Relaxed crystal structures

Cs8O (I4/m), relaxed in r2SCAN:
{"group": "I4/m", "cell": {"a": 18.356, "c": 5.443}, "sites": [["O", "2a", 0, 0, 0], ["Cs", "8h", 0.0754, 0.1252, 0], ["Cs", "8h", 0.8488, 0.6155, 0]]}

Cs8Sb (I4/m), relaxed in r2SCAN:
{"group": "I4/m", "cell": {"a": 18.569, "c": 5.249}, "sites": [["Sb", "2a", 0, 0, 0], ["Cs", "8h", 0.5769, 0.6329, 0], ["Cs", "8h", 0.3385, 0.1009, 0]]}

Cs8Te (I4/m), relaxed in r2SCAN:
{"group": "I4/m", "cell": {"a": 19.016, "c": 5.073}, "sites": [["Te", "2a", 0, 0, 0], ["Cs", "8h", 0.5785, 0.6331, 0], ["Cs", "8h", 0.3448, 0.1078, 0]]}

Cs8Pt (I4/m), relaxed in r2SCAN:
{"group": "I4/m", "cell": {"a": 18.98, "c": 4.694}, "sites": [["Pt", "2a", 0, 0, 0], ["Cs", "8h", 0.5682, 0.6262, 0], ["Cs", "8h", 0.3433, 0.118, 0]]}

Cs4Na4Sb (I4/m), relaxed in r2SCAN:
{"group": "I4/m", "cell": {"a": 15.273, "c": 5.061}, "sites": [["Sb", "2a", 0, 0, 0], ["Na", "8h", 0.565, 0.6289, 0], ["Cs", "8h", 0.288, 0.0932, 0]]}

Ba4LaO4 (I4/m), relaxed in r2SCAN:
{"group": "I4/m", "cell": {"a": 8.611, "c": 5.654}, "sites": [["La", "2a", 0, 0, 0], ["Ba", "8h", 0.1919, 0.3948, 0], ["O", "8h", 0.2715, 0.0922, 0]]}

Ba4ScO4 (I4/m), relaxed in PBEsol:
{"group": "I4/m", "cell": {"a": 8.139, "c": 5.625}, "sites": [["Sc", "2a", 0, 0, 0], ["Ba", "8h", 0.1959, 0.3939, 0], ["O", "8h", 0.25, 0.0835, 0]]}

Rb4K4Pt (I4/m), relaxed in r2SCAN:
{"group": "I4/m", "cell": {"a": 16.743, "c": 4.379}, "sites": [["Pt", "2a", 0, 0, 0], ["Rb", "8h", 0.5839, 0.6328, 0], ["K", "8h", 0.3526, 0.1001, 0]]}

Cs8Po (I4/m), relaxed in r2SCAN:
{"group": "I4/m", "cell": {"a": 18.828, "c": 5.17}, "sites": [["Po", "2a", 0, 0, 0], ["Cs", "8h", 0.5858, 0.634, 0], ["Cs", "8h", 0.3477, 0.103, 0]]}

Cs4Rb4Po (I4/m), relaxed in r2SCAN:
{"group": "I4/m", "cell": {"a": 18.015, "c": 5.043}, "sites": [["Po", "2a", 0, 0, 0], ["Cs", "8h", 0.5933, 0.6398, 0], ["Rb", "8h", 0.3543, 0.0898, 0]]}

La4O5 (I4/m), relaxed in PBEsol:
{"group": "I4/m", "cell": {"a": 8.056, "c": 4.965}, "sites": [["O", "2a", 0, 0, 0], ["La", "8h", 0.2911, 0.1028, 0], ["O", "8h", 0.1787, 0.3964, 0]]}

Cs8Ag (I4/m), relaxed in r2SCAN:
{"group": "I4/m", "cell": {"a": 19.02, "c": 5.085}, "sites": [["Ag", "2a", 0, 0, 0], ["Cs", "8h", 0.5855, 0.641, 0], ["Cs", "8h", 0.343, 0.1011, 0]]}

NaCd4O4 (I4/m), relaxed in PBEsol:
{"group": "I4/m", "cell": {"a": 7.432, "c": 4.704}, "sites": [["Na", "2a", 0, 0, 0], ["Cd", "8h", 0.1907, 0.3933, 0], ["O", "8h", 0.307, 0.1109, 0]]}

AgCd4O4 (I4/m), relaxed in PBEsol:
{"group": "I4/m", "cell": {"a": 7.447, "c": 4.659}, "sites": [["Ag", "2a", 0, 0, 0], ["Cd", "8h", 0.197, 0.3942, 0], ["O", "8h", 0.3132, 0.1142, 0]]}

TlCd4O4 (I4/m), relaxed in PBEsol:
{"group": "I4/m", "cell": {"a": 7.773, "c": 4.589}, "sites": [["Tl", "2a", 0, 0, 0], ["Cd", "8h", 0.1868, 0.3848, 0], ["O", "8h", 0.3341, 0.1308, 0]]}

Ba4SrO4 (I4/m), relaxed in r2SCAN:
{"group": "I4/m", "cell": {"a": 8.787, "c": 5.547}, "sites": [["Sr", "2a", 0, 0, 0], ["Ba", "8h", 0.1867, 0.3851, 0], ["O", "8h", 0.284, 0.0966, 0]]}

Ba4SrO4 (R-3m), relaxed in r2SCAN:
{"group": "R-3m", "cell": {"a": 3.861, "c": 50.013}, "sites": [["Sr", "3a", 0, 0, 0], ["O", "6c", 0, 0, 0.3046], ["Ba", "6c", 0, 0, 0.3937], ["O", "6c", 0, 0, 0.0954], ["Ba", "6c", 0, 0, 0.21]]}

Ba4SrO4 (I4mm), relaxed in r2SCAN:
{"group": "I4mm", "cell": {"a": 3.905, "c": 27.509}, "sites": [["Ba", "2a", 0, 0, 0], ["O", "2a", 0, 0, 0.1101], ["Ba", "2a", 0, 0, 0.6078], ["Sr", "2a", 0, 0, 0.2023], ["O", "2a", 0, 0, 0.7024], ["O", "2a", 0, 0, 0.2959], ["Ba", "2a", 0, 0, 0.7977], ["Ba", "2a", 0, 0, 0.3962], ["O", "2a", 0, 0, 0.9031]]}
